Relaxed structures from a DFT study of these cases:
- W on In's site near the interface of amorphous Al2O3 on amorphous In3GaZn2O8
- W on In's site with added H near the interface of amorphous Al2O3 on amorphous In3GaZn2O8

They can include metastable forms and reference structures, such as a clean host or a free molecule. Learned potentials proposed many of the starting structures, and made any amorphous part.

A periodic cell (Al52Ga10In30O158Zn20), relaxed in r2SCAN:
270
Lattice="11 0 0 0 11 0 0 0 26.1985" pbc="T T T"
O 0.329 10.086 0.209
O 7.518 9.487 0.283
In 8.225 3.54 0.399
O 5.519 7.17 0.63
In 2.527 3.744 0.665
Zn 3.588 0.332 0.779
Zn 6.907 0.254 0.838
O 9.203 5.215 0.998
Ga 5.704 5.28 1.059
In 3.445 7.469 1.119
In 9.387 9.134 1.108
O 5.934 3.204 1.166
O 1.3 7.745 1.165
O 3.83 5.218 1.446
In 0.073 6.04 1.418
O 9.129 2.265 1.722
Zn 0.003 2.369 1.658
O 3.256 9.682 1.76
O 3.274 2.019 1.934
Zn 1.312 9.76 1.97
O 1.006 3.95 2.267
O 9.431 7.504 2.428
O 5.811 0.118 2.466
O 0.787 0.758 2.622
O 8.853 10.546 2.594
Zn 8.448 5.728 2.718
In 5.302 2.149 2.822
O 6.508 5.645 2.764
O 3.949 7.276 3.174
Zn 4.132 5.2 3.446
Ga 2.287 1.502 3.456
Zn 8.859 2.735 3.555
O 0.576 6.506 3.607
O 0.265 9.404 3.648
In 4.29 9.469 3.587
Ga 10.262 0.014 3.7
O 7.125 1.999 3.924
O 9.435 4.521 4.011
Ga 10.205 7.729 4.13
In 7.275 10.714 4.143
O 3.449 0.328 4.32
O 4.68 3.527 4.281
In 0.64 4.444 4.312
Zn 2.32 7.112 4.294
O 6.15 8.956 4.293
In 6.435 6.891 4.587
O 10.033 1.546 4.675
O 2.648 5.283 4.841
O 1.754 2.58 4.854
O 8.554 7.132 5.035
O 2.985 8.686 5.244
Zn 1.215 9.461 5.372
O 9.049 10.133 5.424
O 6.848 4.948 5.648
In 6.313 2.783 5.699
O 10.903 8.073 5.911
O 6.799 0.598 6.088
In 3.201 3.803 6.119
In 8.949 4.993 6.068
Zn 3.657 0.392 6.236
O 0.095 4.805 6.316
O 5.191 6.886 6.278
Zn 1.015 1.664 6.424
In 9.014 1.024 6.492
O 4.46 2.165 6.596
O 8.158 3.021 6.815
In 8.932 8.426 6.841
O 1.502 10.691 6.822
Zn 0.411 6.534 7.079
In 3.917 8.191 7.133
Zn 5.908 5.424 7.3
O 10.589 1.745 7.616
O 4.343 10.241 7.607
O 2.083 2.831 7.677
O 9.389 6.435 7.659
O 1.822 7.751 7.863
O 7.197 8.763 7.94
O 4.218 4.639 8.028
In 6.411 10.785 8.009
Ga 1.012 9.501 8.173
O 8.341 0.53 8.459
In 3.961 2.538 8.691
O 10.252 9.168 8.722
O 5.937 1.74 8.922
In 7.784 2.779 8.894
O 6.848 4.843 8.939
In 0.382 2.982 9.076
O 4.404 7.994 9.234
Zn 8.678 5.599 9.254
O 9.476 3.849 9.7
Zn 2.289 7.496 9.81
O 1.832 9.65 9.831
In 6.59 8.153 9.862
In 3.967 10.084 9.883
O 3.254 1.048 9.962
In 4.846 5.206 10.025
In 9.284 0.107 10.21
O 6.076 10.186 10.179
Ga 10.189 8.077 10.289
O 1.839 3.739 10.367
O 8.533 7.224 10.385
O 10.866 1.375 10.456
O 0.54 6.909 10.6
Zn 1.507 0.441 10.665
O 4.614 3.258 10.716
Zn 5.942 1.667 10.927
O 7.946 1.699 10.904
O 3.22 6.303 11.041
O 6.035 6.506 11.141
O 9.887 9.521 11.494
Ga 2.99 2.784 11.573
In 1.43 5.321 11.831
In 9.258 2.958 11.862
O 3.738 9.528 12.003
Zn 7.886 6.405 12.125
O 2.123 1.309 12.319
In 4.504 7.472 12.291
O 10.867 4.01 12.429
O 7.971 4.547 12.588
O 5.311 1.232 12.685
O 6.249 8.574 12.691
Zn 5.532 10.35 12.785
O 2.894 4.108 12.852
O 10.021 1.4 13.302
Ga 9.929 8.97 13.282
O 8.709 7.578 13.48
Ga 0.843 1.448 13.596
In 2.468 9.473 13.644
O 0.63 8.393 13.725
O 0.912 5.68 14.015
O 3.411 7.537 14.001
Ga 5.892 2.059 14.198
O 5.679 3.907 14.224
Al 10.968 4.235 14.156
Al 7.528 4.227 14.268
Zn 3.847 4.505 14.369
O 7.702 2.425 14.46
In 7.141 8.52 14.581
O 1.327 10.962 14.572
O 0.933 2.887 14.738
O 6.354 10.472 14.67
O 9.406 9.926 14.808
Al 0.749 7.105 14.944
O 9.447 4.502 15.025
In 9.14 1.084 15.211
O 7.278 5.715 15.344
O 3.064 9.397 15.721
O 5.24 1.587 15.924
O 4.045 5.781 15.904
Al 8.97 5.975 15.946
O 10.203 7.264 15.852
Al 3.639 7.649 15.851
O 5.617 7.698 15.941
O 1.918 6.904 16.22
Al 6.139 0.077 16.287
O 3.001 3.542 16.287
Al 9.762 8.97 16.302
Al 1.819 10.538 16.269
Al 5.767 5.87 16.387
Al 1.221 2.657 16.499
O 8.075 8.482 16.624
O 10.383 2.073 16.693
Al 2.368 5.21 16.695
O 7.822 0.409 16.793
O 2.051 1.158 16.884
O 0.278 9.738 16.937
Al 4.533 2.884 16.953
O 0.636 4.332 17.036
O 5.73 4.197 17.215
Al 9.769 3.595 17.393
O 5.486 9.867 17.395
O 8.878 5.177 17.528
Al 6.528 8.296 17.489
O 8.029 2.901 17.829
O 3.845 7.77 17.869
O 6.608 6.43 17.964
Al 7.254 4.474 18.114
O 2.578 10.278 18.222
Al 7.902 1.246 18.346
Al 4.075 9.425 18.348
O 4.196 2.056 18.454
O 2.532 5.326 18.452
Al 2.531 1.159 18.716
Al 0.817 9.647 18.678
O 1.417 2.6 18.816
Al 2.691 6.988 18.952
Al 1.088 4.399 19.086
O 6.453 0.637 19.174
O 10.182 3.52 19.188
O 1.308 8.027 19.166
O 6.801 8.579 19.248
O 10.132 9.124 19.282
O 9.309 0.911 19.374
Al 10.869 1.879 19.543
O 0.017 5.784 19.452
O 0.769 0.234 19.569
Al 7.187 6.846 19.693
O 7.475 4.776 19.872
Al 10.641 7.47 19.915
Al 5.056 1.588 19.971
Al 9.411 5.07 19.962
O 8.898 6.843 20.04
O 4.505 9.403 20.146
Al 6.352 10.035 20.292
Al 9.451 10.382 20.274
O 3.331 0.924 20.406
O 3.398 6.819 20.558
O 1.804 4.347 20.91
O 5.9 6.436 20.872
O 5.882 2.881 20.973
O 7.941 10.245 21.081
O 0.407 1.933 21.286
Al 6.103 4.683 21.324
Al 4.791 7.809 21.305
O 5.541 0.411 21.396
Al 0.92 0.22 21.476
Al 3.766 10.529 21.488
O 9.803 4.668 21.645
O 0.121 7.462 21.631
O 2.051 9.861 21.561
Al 2.907 5.534 21.653
O 10.38 10.432 21.753
O 6.129 8.828 21.98
Al 1.336 3.13 22.099
O 4.326 4.612 22.216
Al 6.464 1.727 22.309
Al 1.666 8.186 22.403
Al 0.074 5.789 22.543
O 3.588 8.296 22.597
O 8.128 2.312 22.701
Al 7.518 9.605 22.667
O 7.145 4.882 22.838
O 1.851 6.332 22.821
O 2.728 2.439 23.009
Al 8.779 4.107 22.982
O 3.949 10.94 23.306
O 0.602 4.07 23.351
Al 10.405 10.017 23.448
O 0.98 0.445 23.451
Al 4.099 3.435 23.526
O 8.932 8.92 23.489
O 6.997 0.108 23.588
O 5.542 2.416 23.699
O 9.784 5.917 23.789
Al 2.618 0.887 23.892
O 0.701 8.826 23.873
O 4.952 6.444 24.099
Al 6.502 5.775 24.249
Al 4.093 7.916 24.227
Al 8.483 1.502 24.27
Al 9.194 7.4 24.443
Al 5.375 10.811 24.363
O 9.789 0.338 24.58
O 9.299 3.378 24.61
O 5.339 9.107 24.832
O 7.499 7.128 24.865
Al 0.029 3.861 24.983
O 3.956 3.401 25.312
Al 0.495 0.625 25.368
O 2.769 8.064 25.361
O 2.318 0.648 25.571
Al 5.636 2.6 25.608
O 6.539 4.612 25.587
Al 0.972 8.428 25.638
O 7.41 1.802 25.668
O 5.151 0.771 25.846
O 10.21 7.798 25.822
O 0.411 2.342 25.885
Al 6.497 8.225 25.852
O 0.983 4.97 25.977

A periodic cell (Al52Ga10HIn29O158WZn20), relaxed in r2SCAN:
271
Lattice="11 0 0 0 11 0 0 0 26.1985" pbc="T T T"
O 0.357 10.073 0.194
O 7.55 9.479 0.259
In 8.234 3.537 0.432
O 5.551 7.176 0.628
Zn 6.919 0.256 0.744
In 2.569 3.771 0.653
Zn 3.605 0.367 0.777
O 9.237 5.21 0.999
Ga 5.741 5.291 1.057
In 3.481 7.483 1.121
In 9.424 9.112 1.064
O 5.997 3.197 1.17
O 1.325 7.747 1.159
O 3.867 5.238 1.439
In 0.112 6.036 1.425
Zn 0.018 2.475 1.642
O 3.296 9.7 1.746
O 9.147 2.291 1.795
O 3.325 2.06 1.926
Zn 1.357 9.724 1.952
O 1.034 4.031 2.266
O 5.887 0.147 2.402
O 9.464 7.522 2.434
O 0.867 0.838 2.537
O 8.949 10.55 2.542
Zn 8.479 5.751 2.715
In 5.367 2.14 2.83
O 6.542 5.642 2.762
O 3.951 7.297 3.193
Zn 4.158 5.211 3.439
Ga 10.39 0.134 3.524
Ga 2.346 1.559 3.456
Zn 8.838 2.733 3.628
In 4.289 9.484 3.602
O 0.6 6.558 3.653
O 0.302 9.477 3.659
O 9.433 4.524 4.036
In 7.353 10.65 3.993
O 7.155 1.867 4.104
Ga 10.227 7.778 4.141
O 4.736 3.538 4.239
O 6.188 8.955 4.169
O 3.483 0.356 4.325
In 0.647 4.49 4.324
Zn 2.355 7.147 4.352
In 6.443 6.911 4.59
O 10.092 1.513 4.678
O 2.684 5.307 4.841
O 1.745 2.613 4.854
O 8.574 7.169 5.051
O 3.055 8.723 5.319
Zn 1.265 9.497 5.378
O 8.816 10.162 5.535
In 6.25 2.891 5.727
O 6.837 4.995 5.693
O 10.9 8.167 5.937
In 8.95 5.045 6.078
In 3.138 3.865 6.184
Zn 3.58 0.431 6.272
O 0.097 4.854 6.345
O 6.65 0.655 6.418
Zn 0.981 1.664 6.413
O 5.382 7.078 6.426
In 9.026 1.057 6.465
O 4.4 2.215 6.568
H 6.017 9.607 6.679
O 8.155 3.002 6.799
O 1.597 10.723 6.841
In 8.913 8.459 6.864
Zn 0.408 6.596 7.096
In 3.954 8.264 7.237
Zn 5.9 5.495 7.359
O 10.586 1.595 7.686
O 2.033 2.825 7.685
O 9.355 6.502 7.678
O 4.383 10.459 7.814
O 1.834 7.803 7.899
W 6.399 10.671 7.94
O 4.215 4.651 8.041
Ga 1.012 9.547 8.193
O 7.326 9.012 8.279
O 8.194 0.442 8.384
In 3.942 2.52 8.68
O 5.898 1.594 8.798
O 10.234 9.227 8.752
In 7.717 2.797 8.881
O 6.839 4.813 8.967
In 0.36 2.994 9.068
Zn 8.661 5.611 9.261
O 4.424 8.126 9.369
O 9.464 3.851 9.653
Zn 2.288 7.496 9.833
O 1.781 9.7 9.878
O 3.169 1.131 10.049
In 3.893 10.163 10.004
O 6.044 10.374 10.026
In 9.286 0.049 10.099
In 4.876 5.167 10.077
Ga 10.197 8.063 10.306
In 6.607 8.286 10.255
O 1.855 3.685 10.365
O 8.53 7.211 10.428
O 10.768 1.416 10.489
O 0.547 6.889 10.602
Zn 1.393 0.453 10.723
O 4.678 3.187 10.667
O 7.936 1.671 10.803
Zn 5.962 1.561 10.887
O 3.226 6.281 11.037
O 6.04 6.428 11.276
Ga 3.022 2.678 11.536
O 9.884 9.512 11.498
In 9.304 2.871 11.806
In 1.456 5.253 11.813
Zn 7.949 6.263 12.126
O 3.725 9.546 12.073
In 4.479 7.454 12.305
O 2.092 1.248 12.364
O 10.857 4.002 12.418
O 6.275 8.697 12.498
O 7.999 4.43 12.588
O 5.282 1.259 12.686
O 2.939 4.03 12.809
Zn 5.422 10.388 12.905
O 10.004 1.389 13.323
Ga 9.909 8.942 13.271
O 8.671 7.543 13.454
Ga 0.824 1.419 13.636
O 0.604 8.344 13.721
In 2.408 9.458 13.668
O 0.95 5.627 14.029
O 3.407 7.534 14.007
Al 10.963 4.207 14.146
Ga 5.863 2.086 14.199
O 5.684 3.923 14.236
Al 7.552 4.182 14.277
Zn 3.83 4.481 14.349
O 7.674 2.385 14.505
In 7.127 8.48 14.526
O 1.262 10.924 14.614
O 0.929 2.869 14.749
O 6.293 10.387 14.684
O 9.376 9.89 14.795
Al 0.744 7.06 14.941
O 9.446 4.478 15.027
In 9.133 1.056 15.223
O 7.283 5.688 15.333
O 3.049 9.38 15.726
O 10.197 7.232 15.839
O 5.218 1.558 15.913
O 4.033 5.758 15.889
Al 3.631 7.63 15.855
O 5.614 7.669 15.901
Al 8.962 5.952 15.952
O 1.911 6.888 16.222
Al 6.117 0.051 16.288
O 2.992 3.518 16.287
Al 9.75 8.938 16.289
Al 1.804 10.512 16.295
Al 5.761 5.833 16.359
Al 1.218 2.636 16.51
O 8.066 8.441 16.601
O 10.379 2.046 16.7
Al 2.361 5.189 16.685
O 7.804 0.374 16.785
O 2.048 1.136 16.89
O 0.256 9.708 16.946
Al 4.52 2.856 16.953
O 0.629 4.313 17.04
O 5.722 4.167 17.204
Al 9.762 3.57 17.39
O 5.473 9.834 17.387
O 8.87 5.152 17.53
Al 6.522 8.267 17.466
O 8.022 2.874 17.819
O 6.594 6.405 17.943
O 3.844 7.746 17.856
Al 7.243 4.446 18.105
O 2.567 10.25 18.221
Al 7.895 1.218 18.338
Al 4.068 9.4 18.346
O 2.532 5.305 18.442
O 4.191 2.03 18.456
Al 2.523 1.137 18.721
Al 0.806 9.623 18.685
O 1.413 2.583 18.81
Al 2.688 6.966 18.941
Al 1.085 4.383 19.075
O 6.445 0.611 19.162
O 10.174 3.499 19.183
O 1.304 8.003 19.16
O 6.799 8.557 19.229
O 10.13 9.105 19.295
O 9.306 0.891 19.364
O 0.013 5.765 19.439
Al 10.864 1.862 19.538
O 0.767 0.22 19.562
Al 7.181 6.825 19.674
O 7.469 4.755 19.859
Al 9.406 5.051 19.945
Al 10.635 7.448 19.909
Al 5.055 1.564 19.973
O 8.892 6.822 20.023
O 4.503 9.38 20.137
Al 6.352 10.01 20.282
Al 9.452 10.37 20.275
O 3.321 0.904 20.409
O 3.398 6.806 20.547
O 1.806 4.335 20.9
O 5.899 6.415 20.855
O 5.89 2.856 20.969
O 7.939 10.231 21.071
O 0.413 1.921 21.278
Al 6.107 4.662 21.312
Al 4.796 7.789 21.293
O 5.537 0.388 21.386
Al 0.928 0.209 21.469
O 2.047 9.838 21.546
Al 3.764 10.503 21.485
O 9.809 4.657 21.626
Al 2.912 5.52 21.641
O 0.118 7.444 21.624
O 10.381 10.432 21.752
O 6.139 8.804 21.965
Al 1.342 3.118 22.089
O 4.335 4.601 22.201
Al 6.484 1.697 22.309
Al 1.669 8.172 22.389
Al 0.08 5.772 22.522
O 3.596 8.289 22.585
O 8.146 2.31 22.688
Al 7.519 9.595 22.661
O 7.151 4.877 22.824
O 1.857 6.32 22.807
O 2.737 2.44 23.006
Al 8.789 4.119 22.972
O 0.602 4.06 23.335
O 3.943 10.929 23.3
O 0.992 0.436 23.444
Al 10.417 10.017 23.447
Al 4.117 3.428 23.515
O 8.941 8.918 23.485
O 6.986 0.1 23.56
O 5.561 2.413 23.686
O 9.781 5.896 23.766
Al 2.623 0.889 23.886
O 0.713 8.819 23.858
O 4.963 6.439 24.089
Al 6.512 5.767 24.237
Al 4.108 7.913 24.214
Al 8.544 1.553 24.268
Al 5.376 10.808 24.343
Al 9.209 7.388 24.422
O 9.805 0.341 24.58
O 9.306 3.378 24.602
O 5.354 9.105 24.819
O 7.514 7.117 24.85
Al 0.038 3.867 24.972
O 3.989 3.413 25.301
Al 0.507 0.628 25.376
O 2.789 8.058 25.353
O 2.327 0.678 25.57
Al 5.668 2.615 25.591
O 6.553 4.601 25.574
Al 0.998 8.414 25.619
O 7.446 1.805 25.655
O 5.166 0.781 25.819
O 10.241 7.771 25.795
Al 6.519 8.223 25.834
O 0.387 2.346 25.88
O 1.008 4.967 25.957

A periodic cell (Al52Ga10HIn29O158WZn20, charge +3, net moment 1 μB), relaxed in r2SCAN:
271
Lattice="11 0 0 0 11 0 0 0 26.1985" pbc="T T T"
O 0.399 10.134 0.213
In 8.335 3.491 0.297
O 7.548 9.426 0.297
In 2.544 3.744 0.572
O 5.617 7.112 0.665
Zn 6.864 0.182 0.76
Zn 3.568 0.373 0.76
Ga 5.752 5.209 1.038
O 9.346 5.162 0.951
In 3.553 7.472 1.121
In 9.45 9.172 1.064
O 5.987 3.158 1.175
O 1.407 7.795 1.22
O 3.869 5.209 1.434
In 0.169 6.094 1.392
Zn 0.004 2.565 1.584
O 9.138 2.3 1.79
O 3.325 9.713 1.768
O 3.335 2.06 1.946
Zn 1.377 9.766 1.946
O 1.058 4.059 2.295
O 9.453 7.543 2.43
O 5.876 0.104 2.478
O 0.858 0.894 2.519
Zn 8.528 5.734 2.592
O 8.93 10.565 2.574
O 6.604 5.568 2.741
In 5.357 2.118 2.813
O 4.056 7.284 3.239
Ga 2.324 1.593 3.447
Zn 4.044 5.146 3.387
Ga 10.391 0.208 3.478
Zn 8.792 2.762 3.588
In 4.307 9.53 3.603
O 0.595 6.593 3.673
O 0.293 9.533 3.657
O 9.386 4.549 4.03
In 7.349 10.645 4.016
Ga 10.219 7.825 4.113
O 7.134 1.871 4.168
O 4.676 3.512 4.241
In 0.605 4.511 4.314
Zn 2.36 7.163 4.278
O 6.154 8.972 4.321
O 3.415 0.353 4.355
In 6.442 6.919 4.395
O 10.091 1.571 4.661
O 1.729 2.628 4.871
O 2.679 5.339 4.864
O 8.529 7.234 5.034
O 3.035 8.694 5.332
Zn 1.259 9.537 5.353
O 8.799 10.248 5.566
In 6.193 2.989 5.673
O 6.744 5.103 5.68
O 10.861 8.227 5.927
In 8.896 5.177 6.009
In 3.112 3.84 6.138
O 6.411 0.292 6.312
Zn 3.618 0.446 6.271
O 0.022 4.902 6.327
In 9.036 1.139 6.428
Zn 0.956 1.672 6.426
O 4.42 2.239 6.639
O 5.535 7.3 6.612
O 8.011 2.978 6.81
In 8.888 8.545 6.839
O 1.58 10.738 6.85
H 6.164 7.947 7.034
Zn 0.345 6.638 7.061
In 3.77 8.27 7.274
Zn 5.883 5.484 7.381
O 9.276 6.583 7.645
O 10.545 1.643 7.707
O 1.993 2.874 7.666
O 4.439 10.35 7.723
O 1.735 7.825 7.918
O 4.186 4.734 8.025
O 7.016 9.021 7.998
W 6.364 10.855 8.027
Ga 0.941 9.591 8.19
O 8.173 0.36 8.336
In 3.846 2.602 8.711
O 10.157 9.288 8.748
O 5.938 1.579 8.775
In 7.738 2.939 8.907
O 6.823 4.878 8.985
In 0.358 3.057 9.088
Zn 8.673 5.692 9.26
O 4.355 8.12 9.343
O 9.486 3.944 9.622
Zn 2.186 7.55 9.883
O 1.729 9.718 9.867
O 3.197 1.095 9.983
In 3.865 10.133 10.019
O 6.025 10.359 10.037
In 9.337 0.101 10.07
In 4.796 5.209 10.099
O 1.936 3.699 10.33
Ga 10.144 8.115 10.328
In 6.539 8.302 10.262
O 8.454 7.301 10.382
O 10.789 1.467 10.474
O 4.691 3.192 10.631
O 0.453 6.891 10.572
Zn 1.417 0.5 10.716
O 7.941 1.726 10.71
Zn 5.991 1.657 10.974
O 3.173 6.337 11.036
O 5.992 6.447 11.256
O 9.86 9.572 11.486
Ga 3.046 2.717 11.592
In 1.452 5.277 11.825
In 9.28 2.869 11.87
Zn 7.922 6.3 12.123
O 3.692 9.542 12.067
O 2.104 1.287 12.347
O 10.893 3.965 12.371
In 4.463 7.448 12.357
O 7.954 4.447 12.506
O 6.235 8.703 12.481
O 5.25 1.274 12.69
O 2.997 4.105 12.791
Zn 5.384 10.392 12.928
O 10.005 1.375 13.298
Ga 9.899 8.989 13.275
O 8.644 7.602 13.391
Ga 0.825 1.425 13.636
O 0.587 8.353 13.68
In 2.393 9.454 13.687
O 0.924 5.653 13.961
O 3.369 7.524 14.02
Al 10.961 4.217 14.108
Ga 5.861 2.095 14.214
O 5.681 3.929 14.198
Al 7.543 4.209 14.228
O 7.687 2.394 14.41
Zn 3.825 4.473 14.405
In 7.121 8.486 14.545
O 1.261 10.936 14.607
O 0.931 2.89 14.725
O 6.279 10.396 14.674
O 9.373 9.914 14.799
O 9.413 4.518 14.888
Al 0.729 7.068 14.913
In 9.114 1.072 15.228
O 7.27 5.717 15.286
O 3.036 9.381 15.72
O 10.17 7.237 15.791
O 5.217 1.566 15.906
O 4.034 5.769 15.911
Al 8.96 5.931 15.907
Al 3.618 7.63 15.881
O 5.608 7.681 15.901
O 1.887 6.873 16.199
Al 6.103 0.049 16.29
O 2.995 3.527 16.266
Al 9.744 8.941 16.291
Al 1.798 10.514 16.308
Al 5.77 5.844 16.362
Al 1.202 2.642 16.498
O 8.055 8.471 16.593
O 10.363 2.066 16.673
Al 2.346 5.19 16.701
O 7.785 0.392 16.78
O 2.031 1.145 16.886
O 0.252 9.7 16.948
Al 4.52 2.865 16.956
O 0.621 4.305 17.049
O 5.74 4.164 17.184
O 5.467 9.836 17.393
Al 9.761 3.547 17.463
O 8.866 5.115 17.464
Al 6.524 8.274 17.477
O 8.024 2.852 17.861
O 6.613 6.405 17.938
O 3.832 7.753 17.851
Al 7.256 4.435 18.105
O 2.562 10.247 18.211
Al 7.893 1.193 18.36
O 4.187 2.019 18.443
O 2.529 5.302 18.449
Al 4.068 9.403 18.364
Al 2.515 1.127 18.72
Al 0.802 9.605 18.693
O 1.4 2.569 18.826
Al 2.698 6.96 18.953
Al 1.104 4.37 19.112
O 6.449 0.58 19.193
O 10.163 3.486 19.246
O 1.31 7.988 19.176
O 6.814 8.551 19.236
O 10.138 9.084 19.316
O 9.311 0.868 19.381
O 0.019 5.734 19.507
O 0.774 0.2 19.582
Al 10.867 1.844 19.575
Al 7.202 6.82 19.675
O 7.489 4.743 19.863
Al 10.652 7.433 19.946
Al 5.045 1.534 19.951
Al 9.413 5.041 20.039
O 8.905 6.81 20.061
O 4.519 9.367 20.153
Al 6.372 9.986 20.312
Al 9.466 10.348 20.3
O 3.343 0.87 20.4
O 3.433 6.789 20.538
O 5.881 2.846 20.933
O 1.852 4.306 20.895
O 5.923 6.402 20.858
O 7.959 10.2 21.109
O 0.425 1.904 21.308
Al 6.104 4.656 21.293
Al 4.817 7.773 21.287
O 5.544 0.364 21.426
Al 0.936 0.188 21.48
Al 3.775 10.479 21.507
Al 2.954 5.498 21.628
O 2.063 9.829 21.581
O 9.765 4.676 21.749
O 0.147 7.421 21.661
O 10.397 10.406 21.78
O 6.164 8.767 21.977
Al 1.397 3.089 22.091
Al 6.424 1.714 22.249
O 4.369 4.581 22.206
Al 1.708 8.15 22.41
Al 0.17 5.755 22.563
O 3.639 8.273 22.595
O 8.121 2.129 22.691
Al 7.578 9.481 22.672
O 7.156 4.771 22.81
O 1.941 6.32 22.802
Al 8.709 3.855 22.901
O 2.791 2.386 22.98
O 0.712 4.065 23.32
O 3.946 10.883 23.345
O 0.988 0.423 23.488
Al 4.14 3.4 23.51
O 9.014 8.845 23.512
Al 10.48 9.986 23.474
O 5.58 2.36 23.689
O 7.042 10.948 23.664
Al 2.631 0.872 23.902
O 0.772 8.798 23.895
O 10.192 5.935 24.037
O 5.04 6.398 24.131
Al 8.344 1.191 24.229
Al 6.582 5.697 24.232
Al 4.142 7.85 24.213
Al 5.379 10.721 24.37
Al 9.337 7.356 24.496
O 9.794 0.275 24.613
O 9.281 3.514 24.553
O 5.388 9.027 24.846
Al 10.96 4.174 24.893
O 7.619 7.03 24.86
O 4.024 3.392 25.297
Al 0.476 0.742 25.367
O 2.844 8.043 25.381
O 2.308 0.811 25.598
Al 5.685 2.575 25.595
O 6.59 4.536 25.581
O 7.446 1.737 25.662
Al 1.063 8.447 25.651
O 5.171 0.723 25.843
O 0.337 2.492 25.844
Al 6.574 8.134 25.822
O 10.304 7.816 25.9
O 1.095 5.055 25.971
